Relaxed structures from a DFT study of an ordered alloy with As on 1 of 16 Si sites in Si (Fd-3m); neutral Si15As cell of symmetry F-43m, in shear on (111) along [11-2]

They can include metastable forms, forms that only their symmetry keeps from distorting, and reference structures, such as a clean host or a free molecule. Many lattices were held, and may come from another functional.

The crystal with its guest (Si15As), relaxed in r2SCAN with the lattice free:
{"group": "F-43m", "cell": {"a": 10.889}, "sites": [["As", "4a", 0, 0, 0], ["Si", "4b", 0, 0, 0.5], ["Si", "16e", 0.1246, 0.1246, 0.6246], ["Si", "16e", 0.1293, 0.1293, 0.1293], ["Si", "24g", 0.0016, 0.25, 0.75]]}

The crystal with its guest (Si15As), relaxed in r2SCAN with its shear strain held at 1.4% and its other strains free:
{"group": "Cm", "cell": {"a": 13.278, "b": 7.71, "c": 7.748, "beta": 125.53}, "sites": [["As", "2a", 0.4995, 0.5, 0.9992], ["Si", "2a", 0.0018, 0, 0.5015], ["Si", "2a", 0.3709, 0.5, 0.6119], ["Si", "2a", 0.3711, 0.5, 0.1301], ["Si", "2a", 0.3755, 0, 0.6249], ["Si", "2a", 0.3755, 0, 0.1265], ["Si", "2a", 0.498, 0, 0.9979], ["Si", "2a", 0.4999, 0, 0.4998], ["Si", "4b", 0.125, 0.2508, 0.6252], ["Si", "4b", 0.1292, 0.2585, 0.1294], ["Si", "4b", 0.2498, 0.2484, 0.5011], ["Si", "4b", 0.2499, 0.2484, 0.9983]]}

The crystal with its guest (Si15As), relaxed in r2SCAN with its shear strain held at 3.5% and its other strains free:
{"group": "Cm", "cell": {"a": 13.2, "b": 7.727, "c": 7.821, "beta": 125.99}, "sites": [["As", "2a", 0.4987, 0.5, 0.9981], ["Si", "2a", 0.0019, 0, 0.5015], ["Si", "2a", 0.3714, 0.5, 0.6118], ["Si", "2a", 0.3717, 0.5, 0.1314], ["Si", "2a", 0.3757, 0, 0.6251], ["Si", "2a", 0.3758, 0, 0.1271], ["Si", "2a", 0.4974, 0, 0.9972], ["Si", "2a", 0.4998, 0, 0.4996], ["Si", "4b", 0.1256, 0.2509, 0.626], ["Si", "4b", 0.1291, 0.2583, 0.1295], ["Si", "4b", 0.2494, 0.2484, 0.5003], ["Si", "4b", 0.2496, 0.2485, 0.9983]]}

The crystal with its guest (Si15As), relaxed in r2SCAN with its shear strain held at 7% and its other strains free:
{"group": "Cm", "cell": {"a": 13.095, "b": 7.747, "c": 7.949, "beta": 126.91}, "sites": [["As", "2a", 0.003, 0, 0.0037], ["Si", "2a", 0.0005, 0.5, 0.5007], ["Si", "2a", 0.0037, 0.5, 0.0038], ["Si", "2a", 0.1236, 0.5, 0.8718], ["Si", "2a", 0.1237, 0.5, 0.3745], ["Si", "2a", 0.1273, 0, 0.8667], ["Si", "2a", 0.1277, 0, 0.3881], ["Si", "2a", 0.4979, 0.5, 0.4985], ["Si", "4b", 0.2511, 0.2515, 0.0021], ["Si", "4b", 0.2512, 0.2516, 0.5008], ["Si", "4b", 0.3708, 0.2423, 0.8703], ["Si", "4b", 0.3733, 0.249, 0.3729]]}

The crystal with its guest (Si15As), relaxed in r2SCAN with its shear strain held at 10.5% and its other strains free:
{"group": "Cm", "cell": {"a": 13.006, "b": 7.756, "c": 8.081, "beta": 127.88}, "sites": [["As", "2a", 0.4948, 0.5, 0.9942], ["Si", "2a", 0.002, 0, 0.5015], ["Si", "2a", 0.3734, 0.5, 0.6123], ["Si", "2a", 0.3738, 0.5, 0.135], ["Si", "2a", 0.3773, 0, 0.6263], ["Si", "2a", 0.3774, 0, 0.1295], ["Si", "2a", 0.4952, 0, 0.995], ["Si", "2a", 0.499, 0, 0.4988], ["Si", "4b", 0.128, 0.2512, 0.6285], ["Si", "4b", 0.1293, 0.2567, 0.1297], ["Si", "4b", 0.248, 0.2482, 0.498], ["Si", "4b", 0.2482, 0.2483, 0.9975]]}

The crystal with its guest (Si15As), relaxed in r2SCAN with its shear strain held at 14% and its other strains free:
{"group": "Cm", "cell": {"a": 12.916, "b": 7.77, "c": 8.209, "beta": 128.86}, "sites": [["As", "2a", 0.4929, 0.5, 0.9924], ["Si", "2a", 0.0019, 0, 0.5013], ["Si", "2a", 0.3743, 0.5, 0.6132], ["Si", "2a", 0.3746, 0.5, 0.1361], ["Si", "2a", 0.3784, 0, 0.6272], ["Si", "2a", 0.3784, 0, 0.1305], ["Si", "2a", 0.4944, 0, 0.9941], ["Si", "2a", 0.4986, 0, 0.4983], ["Si", "4b", 0.1291, 0.2513, 0.6295], ["Si", "4b", 0.1296, 0.2558, 0.1301], ["Si", "4b", 0.2472, 0.2481, 0.4971], ["Si", "4b", 0.2474, 0.2481, 0.9968]]}

The crystal with its guest (Si15As), relaxed in r2SCAN with its shear strain held at 17.5% and its other strains free:
{"group": "Cm", "cell": {"a": 12.836, "b": 7.787, "c": 8.335, "beta": 129.9}, "sites": [["As", "2a", 0.0085, 0, 0.0091], ["Si", "2a", 0.002, 0.5, 0.5021], ["Si", "2a", 0.0062, 0.5, 0.0064], ["Si", "2a", 0.1205, 0.5, 0.8684], ["Si", "2a", 0.1205, 0.5, 0.3716], ["Si", "2a", 0.1249, 0, 0.8637], ["Si", "2a", 0.1252, 0, 0.3863], ["Si", "2a", 0.499, 0.5, 0.4996], ["Si", "4b", 0.2535, 0.2523, 0.0041], ["Si", "4b", 0.2536, 0.2523, 0.5034], ["Si", "4b", 0.3694, 0.2449, 0.869], ["Si", "4b", 0.3702, 0.2488, 0.3698]]}

The crystal with its guest (Si15As), relaxed in r2SCAN with its shear strain held at 21% and its other strains free:
{"group": "Cm", "cell": {"a": 12.76, "b": 7.806, "c": 8.458, "beta": 130.97}, "sites": [["As", "2a", 0.4904, 0.5, 0.9899], ["Si", "2a", 0.3752, 0.5, 0.6146], ["Si", "2a", 0.3755, 0.5, 0.136], ["Si", "2a", 0.3807, 0, 0.1324], ["Si", "2a", 0.3808, 0, 0.6299], ["Si", "2a", 0.4936, 0, 0.9936], ["Si", "2a", 0.4973, 0, 0.4971], ["Si", "2a", 0.4996, 0.5, 0.4991], ["Si", "4b", 0.1303, 0.2509, 0.6307], ["Si", "4b", 0.1319, 0.2544, 0.1322], ["Si", "4b", 0.2455, 0.2473, 0.4961], ["Si", "4b", 0.2457, 0.2474, 0.9947]]}

The crystal with its guest (Si15As), relaxed in r2SCAN with its shear strain held at 24.5% and its other strains free:
{"group": "Cm", "cell": {"a": 12.686, "b": 7.834, "c": 8.576, "beta": 132.08}, "sites": [["As", "2a", 0.0107, 0, 0.0111], ["Si", "2a", 0.0018, 0, 0.5023], ["Si", "2a", 0.0033, 0.5, 0.5035], ["Si", "2a", 0.0067, 0.5, 0.0066], ["Si", "2a", 0.118, 0.5, 0.3687], ["Si", "2a", 0.1181, 0.5, 0.8667], ["Si", "2a", 0.1243, 0, 0.8643], ["Si", "2a", 0.1245, 0, 0.3847], ["Si", "4b", 0.2551, 0.2529, 0.0062], ["Si", "4b", 0.2553, 0.2529, 0.5045], ["Si", "4b", 0.3669, 0.2461, 0.8667], ["Si", "4b", 0.3691, 0.2495, 0.3686]]}

The crystal with its guest (Si15As), relaxed in r2SCAN with its shear strain held at 28% and its other strains free:
{"group": "Cm", "cell": {"a": 12.619, "b": 7.862, "c": 8.692, "beta": 133.24}, "sites": [["As", "2a", 0.0119, 0, 0.0121], ["Si", "2a", 0.0034, 0, 0.5037], ["Si", "2a", 0.0041, 0.5, 0.5042], ["Si", "2a", 0.0073, 0.5, 0.0074], ["Si", "2a", 0.1166, 0.5, 0.8656], ["Si", "2a", 0.1167, 0.5, 0.3673], ["Si", "2a", 0.1239, 0, 0.8642], ["Si", "2a", 0.1241, 0, 0.3836], ["Si", "4b", 0.256, 0.2531, 0.0071], ["Si", "4b", 0.2562, 0.2531, 0.5054], ["Si", "4b", 0.3656, 0.2464, 0.8655], ["Si", "4b", 0.3682, 0.2498, 0.3679]]}

The crystal with its guest (Si15As), relaxed in r2SCAN with its shear strain held at 31.5% and its other strains free:
{"group": "Cm", "cell": {"a": 12.558, "b": 7.887, "c": 8.806, "beta": 134.41}, "sites": [["As", "2a", 0.0133, 0, 0.0134], ["Si", "2a", 0.0051, 0, 0.5052], ["Si", "2a", 0.0051, 0.5, 0.5052], ["Si", "2a", 0.0083, 0.5, 0.0083], ["Si", "2a", 0.1151, 0.5, 0.8645], ["Si", "2a", 0.1151, 0.5, 0.3655], ["Si", "2a", 0.1232, 0, 0.8641], ["Si", "2a", 0.1233, 0, 0.3824], ["Si", "4b", 0.2571, 0.2531, 0.0079], ["Si", "4b", 0.2572, 0.2532, 0.5065], ["Si", "4b", 0.3643, 0.2467, 0.8642], ["Si", "4b", 0.3672, 0.2501, 0.3671]]}

The crystal with its guest (Si15As), relaxed in r2SCAN with its shear strain held at 35% and its other strains free:
{"group": "Cm", "cell": {"a": 12.481, "b": 7.912, "c": 8.751, "beta": 134.38}, "sites": [["As", "2a", 0.0002, 0, 0.0153], ["Si", "2a", 0, 0, 0.5065], ["Si", "2a", 0, 0.5, 0.0094], ["Si", "2a", 0.0002, 0.5, 0.5068], ["Si", "2a", 0.241, 0.5, 0.8631], ["Si", "2a", 0.2496, 0, 0.8631], ["Si", "2a", 0.2501, 0.5, 0.3637], ["Si", "2a", 0.2591, 0, 0.3812], ["Si", "4b", 0.2494, 0.2532, 0.5077], ["Si", "4b", 0.2507, 0.2468, 0.009], ["Si", "4b", 0.4999, 0.2472, 0.8627], ["Si", "4b", 0.4999, 0.2498, 0.366]]}

The crystal with its guest (Si15As), relaxed in r2SCAN with its shear strain held at 38.5% and its other strains free:
{"group": "Cm", "cell": {"a": 12.387, "b": 7.929, "c": 8.537, "beta": 133.14}, "sites": [["As", "2a", 0.0003, 0, 0.0177], ["Si", "2a", 0.0001, 0.5, 0.0109], ["Si", "2a", 0.0004, 0, 0.5086], ["Si", "2a", 0.0006, 0.5, 0.5082], ["Si", "2a", 0.2409, 0.5, 0.8614], ["Si", "2a", 0.2496, 0, 0.8618], ["Si", "2a", 0.2496, 0.5, 0.3618], ["Si", "2a", 0.2589, 0, 0.3795], ["Si", "4b", 0.2499, 0.253, 0.5097], ["Si", "4b", 0.2506, 0.247, 0.0103], ["Si", "4b", 0.4994, 0.2499, 0.3638], ["Si", "4b", 0.4999, 0.2476, 0.8612]]}

The crystal with its guest (Si15As), relaxed in r2SCAN with its shear strain held at 42% and its other strains free:
{"group": "Cm", "cell": {"a": 12.295, "b": 7.944, "c": 8.32, "beta": 131.9}, "sites": [["As", "2a", 0.0003, 0, 0.0199], ["Si", "2a", 0.0003, 0.5, 0.0137], ["Si", "2a", 0.0005, 0, 0.5105], ["Si", "2a", 0.0008, 0.5, 0.5086], ["Si", "2a", 0.2408, 0.5, 0.8592], ["Si", "2a", 0.2495, 0.5, 0.3607], ["Si", "2a", 0.2496, 0, 0.8607], ["Si", "2a", 0.259, 0, 0.3775], ["Si", "4b", 0.2501, 0.2474, 0.0116], ["Si", "4b", 0.2505, 0.2526, 0.5123], ["Si", "4b", 0.4992, 0.2502, 0.3611], ["Si", "4b", 0.4998, 0.2475, 0.8597]]}

The crystal with its guest (Si15As), relaxed in r2SCAN with its shear strain held at 45.5% and its other strains free:
{"group": "Cm", "cell": {"a": 12.183, "b": 7.967, "c": 8.095, "beta": 130.53}, "sites": [["As", "2a", 0.4993, 0.5, 0.9775], ["Si", "2a", 0.2412, 0.5, 0.6248], ["Si", "2a", 0.2507, 0, 0.6407], ["Si", "2a", 0.251, 0.5, 0.1414], ["Si", "2a", 0.2596, 0, 0.1432], ["Si", "2a", 0.499, 0, 0.49], ["Si", "2a", 0.499, 0, 0.983], ["Si", "2a", 0.4994, 0.5, 0.4873], ["Si", "4b", 0.0007, 0.2524, 0.1425], ["Si", "4b", 0.001, 0.2496, 0.6415], ["Si", "4b", 0.2493, 0.2478, 0.4857], ["Si", "4b", 0.2495, 0.2522, 0.9864]]}

The crystal with its guest (Si15As), relaxed in r2SCAN with its shear strain held at 49% and its other strains free:
{"group": "Cm", "cell": {"a": 12.082, "b": 7.987, "c": 7.87, "beta": 129.2}, "sites": [["As", "2a", 0.0009, 0, 0.0242], ["Si", "2a", 0.0006, 0, 0.5158], ["Si", "2a", 0.0011, 0.5, 0.5141], ["Si", "2a", 0.0017, 0.5, 0.0212], ["Si", "2a", 0.2411, 0.5, 0.854], ["Si", "2a", 0.2482, 0, 0.8544], ["Si", "2a", 0.2494, 0.5, 0.3571], ["Si", "2a", 0.2575, 0, 0.3707], ["Si", "4b", 0.251, 0.2518, 0.517], ["Si", "4b", 0.251, 0.2481, 0.0157], ["Si", "4b", 0.4985, 0.25, 0.3567], ["Si", "4b", 0.4992, 0.2473, 0.8549]]}

The crystal with its guest (Si15As), relaxed in r2SCAN with its shear strain held at 36.68% and its other strains free:
{"group": "Cm", "cell": {"a": 12.435, "b": 7.918, "c": 8.649, "beta": 133.78}, "sites": [["As", "2a", 0.4998, 0.5, 0.9834], ["Si", "2a", 0.2409, 0.5, 0.6195], ["Si", "2a", 0.25, 0, 0.6372], ["Si", "2a", 0.2505, 0.5, 0.1374], ["Si", "2a", 0.2593, 0, 0.1381], ["Si", "2a", 0.4996, 0, 0.4931], ["Si", "2a", 0.4996, 0.5, 0.4924], ["Si", "2a", 0.4999, 0, 0.9896], ["Si", "4b", 0.0001, 0.2526, 0.1378], ["Si", "4b", 0.0004, 0.25, 0.6354], ["Si", "4b", 0.2494, 0.2529, 0.9903], ["Si", "4b", 0.2503, 0.2469, 0.4912]]}

The crystal with its guest (Si15As), relaxed in PBEsol with the lattice free:
{"group": "F-43m", "cell": {"a": 10.878}, "sites": [["As", "4b", 0, 0, 0.5], ["Si", "4a", 0, 0, 0], ["Si", "16e", 0.1246, 0.1246, 0.1246], ["Si", "16e", 0.1293, 0.1293, 0.6292], ["Si", "24g", 0.0019, 0.25, 0.25]]}

The crystal with its guest (Si15As), relaxed in PBEsol with its shear strain held at 1.4% and its other strains free:
{"group": "Cm", "cell": {"a": 13.265, "b": 7.703, "c": 7.74, "beta": 125.52}, "sites": [["As", "2a", 0.4995, 0.5, 0.9992], ["Si", "2a", 0.002, 0, 0.5017], ["Si", "2a", 0.371, 0.5, 0.6121], ["Si", "2a", 0.3711, 0.5, 0.13], ["Si", "2a", 0.3756, 0, 0.6249], ["Si", "2a", 0.3756, 0, 0.1267], ["Si", "2a", 0.4978, 0, 0.9977], ["Si", "2a", 0.4999, 0, 0.4998], ["Si", "4b", 0.125, 0.2509, 0.6252], ["Si", "4b", 0.1292, 0.2584, 0.1294], ["Si", "4b", 0.2498, 0.2481, 0.5013], ["Si", "4b", 0.2498, 0.2482, 0.9981]]}

The crystal with its guest (Si15As), relaxed in PBEsol with its shear strain held at 3.5% and its other strains free:
{"group": "Cm", "cell": {"a": 13.188, "b": 7.718, "c": 7.814, "beta": 125.99}, "sites": [["As", "2a", 0.0013, 0, 0.0019], ["Si", "2a", 0.0003, 0.5, 0.5005], ["Si", "2a", 0.0029, 0.5, 0.0031], ["Si", "2a", 0.1241, 0.5, 0.8726], ["Si", "2a", 0.1241, 0.5, 0.3748], ["Si", "2a", 0.1283, 0, 0.8688], ["Si", "2a", 0.1286, 0, 0.388], ["Si", "2a", 0.4979, 0.5, 0.4984], ["Si", "4b", 0.2505, 0.2518, 0.0021], ["Si", "4b", 0.2506, 0.2519, 0.4995], ["Si", "4b", 0.3708, 0.2417, 0.8704], ["Si", "4b", 0.3744, 0.249, 0.374]]}

The crystal with its guest (Si15As), relaxed in PBEsol with its shear strain held at 7% and its other strains free:
{"group": "Cm", "cell": {"a": 13.081, "b": 7.739, "c": 7.941, "beta": 126.91}, "sites": [["As", "2a", 0.4972, 0.5, 0.9965], ["Si", "2a", 0.0022, 0, 0.5016], ["Si", "2a", 0.3723, 0.5, 0.6123], ["Si", "2a", 0.3726, 0.5, 0.1329], ["Si", "2a", 0.3765, 0, 0.6256], ["Si", "2a", 0.3765, 0, 0.1284], ["Si", "2a", 0.496, 0, 0.9958], ["Si", "2a", 0.4993, 0, 0.4991], ["Si", "4b", 0.1267, 0.2511, 0.6272], ["Si", "4b", 0.1294, 0.2578, 0.1299], ["Si", "4b", 0.2487, 0.2482, 0.4993], ["Si", "4b", 0.2489, 0.2483, 0.9976]]}

The crystal with its guest (Si15As), relaxed in PBEsol with its shear strain held at 10.5% and its other strains free:
{"group": "Cm", "cell": {"a": 12.993, "b": 7.749, "c": 8.072, "beta": 127.91}, "sites": [["As", "2a", 0.495, 0.5, 0.9944], ["Si", "2a", 0.0022, 0, 0.5016], ["Si", "2a", 0.3734, 0.5, 0.6128], ["Si", "2a", 0.3737, 0.5, 0.1345], ["Si", "2a", 0.3775, 0, 0.6264], ["Si", "2a", 0.3776, 0, 0.1297], ["Si", "2a", 0.4949, 0, 0.9947], ["Si", "2a", 0.4988, 0, 0.4986], ["Si", "4b", 0.128, 0.2513, 0.6285], ["Si", "4b", 0.1296, 0.2569, 0.13], ["Si", "4b", 0.2478, 0.248, 0.4981], ["Si", "4b", 0.248, 0.2481, 0.9971]]}

The crystal with its guest (Si15As), relaxed in PBEsol with its shear strain held at 14% and its other strains free:
{"group": "Cm", "cell": {"a": 12.902, "b": 7.764, "c": 8.197, "beta": 128.9}, "sites": [["As", "2a", 0.0071, 0, 0.0076], ["Si", "2a", 0.0017, 0.5, 0.5019], ["Si", "2a", 0.006, 0.5, 0.0063], ["Si", "2a", 0.1212, 0.5, 0.869], ["Si", "2a", 0.1213, 0.5, 0.3726], ["Si", "2a", 0.1256, 0, 0.8645], ["Si", "2a", 0.1258, 0, 0.3867], ["Si", "2a", 0.498, 0.5, 0.4986], ["Si", "4b", 0.2528, 0.2522, 0.0037], ["Si", "4b", 0.253, 0.2523, 0.5028], ["Si", "4b", 0.37, 0.244, 0.8696], ["Si", "4b", 0.3709, 0.2485, 0.3704]]}

The crystal with its guest (Si15As), relaxed in PBEsol with its shear strain held at 17.5% and its other strains free:
{"group": "Cm", "cell": {"a": 12.818, "b": 7.781, "c": 8.321, "beta": 129.95}, "sites": [["As", "2a", 0.0086, 0, 0.0091], ["Si", "2a", 0.0023, 0.5, 0.5025], ["Si", "2a", 0.0065, 0.5, 0.0067], ["Si", "2a", 0.1199, 0.5, 0.8679], ["Si", "2a", 0.12, 0.5, 0.3711], ["Si", "2a", 0.1252, 0, 0.8643], ["Si", "2a", 0.1254, 0, 0.3861], ["Si", "2a", 0.499, 0.5, 0.4995], ["Si", "4b", 0.2537, 0.2526, 0.0046], ["Si", "4b", 0.2539, 0.2527, 0.5035], ["Si", "4b", 0.369, 0.2448, 0.8687], ["Si", "4b", 0.37, 0.2487, 0.3695]]}

The crystal with its guest (Si15As), relaxed in PBEsol with its shear strain held at 21% and its other strains free:
{"group": "Cm", "cell": {"a": 12.735, "b": 7.802, "c": 8.44, "beta": 131.01}, "sites": [["As", "2a", 0.4902, 0.5, 0.9897], ["Si", "2a", 0.3748, 0.5, 0.6147], ["Si", "2a", 0.3751, 0.5, 0.1352], ["Si", "2a", 0.3814, 0, 0.6306], ["Si", "2a", 0.3815, 0, 0.133], ["Si", "2a", 0.4934, 0, 0.9932], ["Si", "2a", 0.497, 0, 0.4968], ["Si", "2a", 0.4994, 0.5, 0.4989], ["Si", "4b", 0.1306, 0.2509, 0.631], ["Si", "4b", 0.1324, 0.2545, 0.1327], ["Si", "4b", 0.2451, 0.2468, 0.496], ["Si", "4b", 0.2454, 0.2469, 0.9941]]}

The crystal with its guest (Si15As), relaxed in PBEsol with its shear strain held at 24.5% and its other strains free:
{"group": "Cm", "cell": {"a": 12.659, "b": 7.823, "c": 8.556, "beta": 132.14}, "sites": [["As", "2a", 0.4887, 0.5, 0.9884], ["Si", "2a", 0.3751, 0.5, 0.6157], ["Si", "2a", 0.3754, 0.5, 0.1349], ["Si", "2a", 0.3832, 0, 0.6326], ["Si", "2a", 0.3832, 0, 0.1344], ["Si", "2a", 0.4932, 0, 0.9931], ["Si", "2a", 0.4963, 0, 0.4961], ["Si", "2a", 0.4972, 0.5, 0.4968], ["Si", "4b", 0.1313, 0.2502, 0.6317], ["Si", "4b", 0.134, 0.2537, 0.1342], ["Si", "4b", 0.2441, 0.2464, 0.4951], ["Si", "4b", 0.2444, 0.2465, 0.993]]}

The crystal with its guest (Si15As), relaxed in PBEsol with its shear strain held at 28% and its other strains free:
{"group": "Cm", "cell": {"a": 12.585, "b": 7.84, "c": 8.669, "beta": 133.28}, "sites": [["As", "2a", 0.4875, 0.5, 0.9873], ["Si", "2a", 0.3757, 0.5, 0.6174], ["Si", "2a", 0.3759, 0.5, 0.1343], ["Si", "2a", 0.3852, 0, 0.635], ["Si", "2a", 0.3853, 0, 0.136], ["Si", "2a", 0.4928, 0, 0.9926], ["Si", "2a", 0.4944, 0.5, 0.4941], ["Si", "2a", 0.4953, 0, 0.4951], ["Si", "4b", 0.132, 0.2495, 0.6323], ["Si", "4b", 0.1359, 0.2533, 0.136], ["Si", "4b", 0.2429, 0.2461, 0.494], ["Si", "4b", 0.2431, 0.2461, 0.9918]]}

The crystal with its guest (Si15As), relaxed in PBEsol with its shear strain held at 35% and its other strains free:
{"group": "Cm", "cell": {"a": 12.444, "b": 7.865, "c": 8.72, "beta": 134.37}, "sites": [["As", "2a", 0.0001, 0, 0.015], ["Si", "2a", 0.0001, 0.5, 0.0086], ["Si", "2a", 0.0001, 0, 0.5092], ["Si", "2a", 0.0001, 0.5, 0.5108], ["Si", "2a", 0.243, 0.5, 0.8648], ["Si", "2a", 0.2492, 0.5, 0.3601], ["Si", "2a", 0.2506, 0, 0.8614], ["Si", "2a", 0.2569, 0, 0.3787], ["Si", "4b", 0.2485, 0.2541, 0.5086], ["Si", "4b", 0.2516, 0.2459, 0.0116], ["Si", "4b", 0.4998, 0.2491, 0.3662], ["Si", "4b", 0.5, 0.2474, 0.8593]]}

The crystal with its guest (Si15As), relaxed in PBEsol with its shear strain held at 38.5% and its other strains free:
{"group": "Cm", "cell": {"a": 12.35, "b": 7.88, "c": 8.496, "beta": 133.19}, "sites": [["As", "2a", 0.0002, 0, 0.0165], ["Si", "2a", 0.0001, 0, 0.5126], ["Si", "2a", 0.0002, 0.5, 0.0109], ["Si", "2a", 0.0003, 0.5, 0.511], ["Si", "2a", 0.2432, 0.5, 0.8623], ["Si", "2a", 0.2486, 0.5, 0.3588], ["Si", "2a", 0.251, 0, 0.861], ["Si", "2a", 0.2566, 0, 0.3759], ["Si", "4b", 0.2489, 0.2533, 0.511], ["Si", "4b", 0.2514, 0.2467, 0.0133], ["Si", "4b", 0.4997, 0.2501, 0.3641], ["Si", "4b", 0.4999, 0.2473, 0.8571]]}

The crystal with its guest (Si15As), relaxed in PBEsol with its shear strain held at 31.5% and its other strains free:
{"group": "Cm", "cell": {"a": 12.518, "b": 7.861, "c": 8.779, "beta": 134.44}, "sites": [["As", "2a", 0.0136, 0, 0.0136], ["Si", "2a", 0.0068, 0.5, 0.5067], ["Si", "2a", 0.0077, 0, 0.5079], ["Si", "2a", 0.0079, 0.5, 0.0081], ["Si", "2a", 0.1127, 0.5, 0.8627], ["Si", "2a", 0.1133, 0.5, 0.3631], ["Si", "2a", 0.123, 0, 0.3807], ["Si", "2a", 0.1233, 0, 0.8656], ["Si", "4b", 0.2582, 0.2541, 0.0096], ["Si", "4b", 0.2584, 0.2538, 0.507], ["Si", "4b", 0.362, 0.247, 0.862], ["Si", "4b", 0.3673, 0.2506, 0.3671]]}

The crystal with its guest (Si15As), relaxed in RPBE with the lattice free:
{"group": "F-43m", "cell": {"a": 11.011}, "sites": [["As", "4c", 0.25, 0.25, 0.25], ["Si", "4d", 0.25, 0.25, 0.75], ["Si", "16e", 0.1204, 0.1204, 0.1204], ["Si", "16e", 0.1254, 0.1254, 0.6254], ["Si", "24f", 0, 0, 0.2515]]}

The crystal with its guest (Si15As), relaxed in RPBE with its shear strain held at 1.4% and its other strains free:
{"group": "Cm", "cell": {"a": 13.427, "b": 7.797, "c": 7.834, "beta": 125.52}, "sites": [["As", "2a", 0.4995, 0.5, 0.9991], ["Si", "2a", 0.0016, 0, 0.5014], ["Si", "2a", 0.3706, 0.5, 0.6109], ["Si", "2a", 0.3708, 0.5, 0.1304], ["Si", "2a", 0.3755, 0, 0.6249], ["Si", "2a", 0.3755, 0, 0.1266], ["Si", "2a", 0.4981, 0, 0.9981], ["Si", "2a", 0.4999, 0, 0.4998], ["Si", "4b", 0.125, 0.2508, 0.6252], ["Si", "4b", 0.1296, 0.2591, 0.1298], ["Si", "4b", 0.2498, 0.2485, 0.501], ["Si", "4b", 0.2499, 0.2485, 0.9984]]}

The crystal with its guest (Si15As), relaxed in RPBE with its shear strain held at 3.5% and its other strains free:
{"group": "Cm", "cell": {"a": 13.347, "b": 7.814, "c": 7.908, "beta": 125.98}, "sites": [["As", "2a", 0.4987, 0.5, 0.9981], ["Si", "2a", 0.0018, 0, 0.5013], ["Si", "2a", 0.3709, 0.5, 0.6107], ["Si", "2a", 0.3713, 0.5, 0.1316], ["Si", "2a", 0.3758, 0, 0.6252], ["Si", "2a", 0.3758, 0, 0.1271], ["Si", "2a", 0.4976, 0, 0.9974], ["Si", "2a", 0.4998, 0, 0.4996], ["Si", "4b", 0.1256, 0.2509, 0.626], ["Si", "4b", 0.1295, 0.2589, 0.1299], ["Si", "4b", 0.2494, 0.2485, 0.5002], ["Si", "4b", 0.2496, 0.2486, 0.9984]]}

The crystal with its guest (Si15As), relaxed in RPBE with its shear strain held at 7% and its other strains free:
{"group": "Cm", "cell": {"a": 13.238, "b": 7.834, "c": 8.038, "beta": 126.88}, "sites": [["As", "2a", 0.4972, 0.5, 0.9965], ["Si", "2a", 0.0018, 0, 0.5012], ["Si", "2a", 0.3719, 0.5, 0.611], ["Si", "2a", 0.3723, 0.5, 0.1333], ["Si", "2a", 0.3763, 0, 0.6256], ["Si", "2a", 0.3764, 0, 0.1281], ["Si", "2a", 0.4966, 0, 0.9964], ["Si", "2a", 0.4994, 0, 0.4992], ["Si", "4b", 0.1266, 0.251, 0.627], ["Si", "4b", 0.1296, 0.2584, 0.1301], ["Si", "4b", 0.2488, 0.2485, 0.4992], ["Si", "4b", 0.249, 0.2485, 0.998]]}

The crystal with its guest (Si15As), relaxed in RPBE with its shear strain held at 10.5% and its other strains free:
{"group": "Cm", "cell": {"a": 13.147, "b": 7.843, "c": 8.17, "beta": 127.86}, "sites": [["As", "2a", 0.4951, 0.5, 0.9945], ["Si", "2a", 0.0017, 0, 0.5011], ["Si", "2a", 0.3729, 0.5, 0.6115], ["Si", "2a", 0.3734, 0.5, 0.1349], ["Si", "2a", 0.3774, 0, 0.6264], ["Si", "2a", 0.3775, 0, 0.1294], ["Si", "2a", 0.4956, 0, 0.9953], ["Si", "2a", 0.499, 0, 0.4987], ["Si", "4b", 0.1277, 0.2511, 0.6282], ["Si", "4b", 0.1299, 0.2573, 0.1303], ["Si", "4b", 0.248, 0.2482, 0.4982], ["Si", "4b", 0.2482, 0.2483, 0.9974]]}

The crystal with its guest (Si15As), relaxed in RPBE with its shear strain held at 14% and its other strains free:
{"group": "Cm", "cell": {"a": 13.057, "b": 7.856, "c": 8.299, "beta": 128.85}, "sites": [["As", "2a", 0.4932, 0.5, 0.9927], ["Si", "2a", 0.0014, 0, 0.5008], ["Si", "2a", 0.3737, 0.5, 0.6122], ["Si", "2a", 0.3741, 0.5, 0.1358], ["Si", "2a", 0.3784, 0, 0.6274], ["Si", "2a", 0.3785, 0, 0.1305], ["Si", "2a", 0.4947, 0, 0.9944], ["Si", "2a", 0.4985, 0, 0.4982], ["Si", "4b", 0.1287, 0.2512, 0.6292], ["Si", "4b", 0.1303, 0.2564, 0.1307], ["Si", "4b", 0.2472, 0.2479, 0.4974], ["Si", "4b", 0.2475, 0.248, 0.9967]]}

The crystal with its guest (Si15As), relaxed in RPBE with its shear strain held at 17.5% and its other strains free:
{"group": "Cm", "cell": {"a": 12.973, "b": 7.874, "c": 8.425, "beta": 129.89}, "sites": [["As", "2a", 0.4918, 0.5, 0.9914], ["Si", "2a", 0.0007, 0, 0.5001], ["Si", "2a", 0.3743, 0.5, 0.6129], ["Si", "2a", 0.3746, 0.5, 0.1361], ["Si", "2a", 0.3796, 0, 0.6285], ["Si", "2a", 0.3797, 0, 0.1315], ["Si", "2a", 0.4941, 0, 0.9939], ["Si", "2a", 0.4979, 0, 0.4977], ["Si", "4b", 0.1294, 0.2511, 0.6299], ["Si", "4b", 0.1312, 0.2557, 0.1316], ["Si", "4b", 0.2464, 0.2476, 0.4968], ["Si", "4b", 0.2466, 0.2476, 0.9957]]}

The crystal with its guest (Si15As), relaxed in RPBE with its shear strain held at 21% and its other strains free:
{"group": "Cm", "cell": {"a": 12.895, "b": 7.895, "c": 8.548, "beta": 130.96}, "sites": [["As", "2a", 0.4908, 0.5, 0.9905], ["Si", "2a", 0.3746, 0.5, 0.6137], ["Si", "2a", 0.3748, 0.5, 0.1357], ["Si", "2a", 0.3808, 0, 0.63], ["Si", "2a", 0.3808, 0, 0.1323], ["Si", "2a", 0.4939, 0, 0.9937], ["Si", "2a", 0.4972, 0, 0.497], ["Si", "2a", 0.4994, 0.5, 0.4989], ["Si", "4b", 0.13, 0.2509, 0.6304], ["Si", "4b", 0.1325, 0.2551, 0.1328], ["Si", "4b", 0.2456, 0.2472, 0.4963], ["Si", "4b", 0.2458, 0.2473, 0.9946]]}
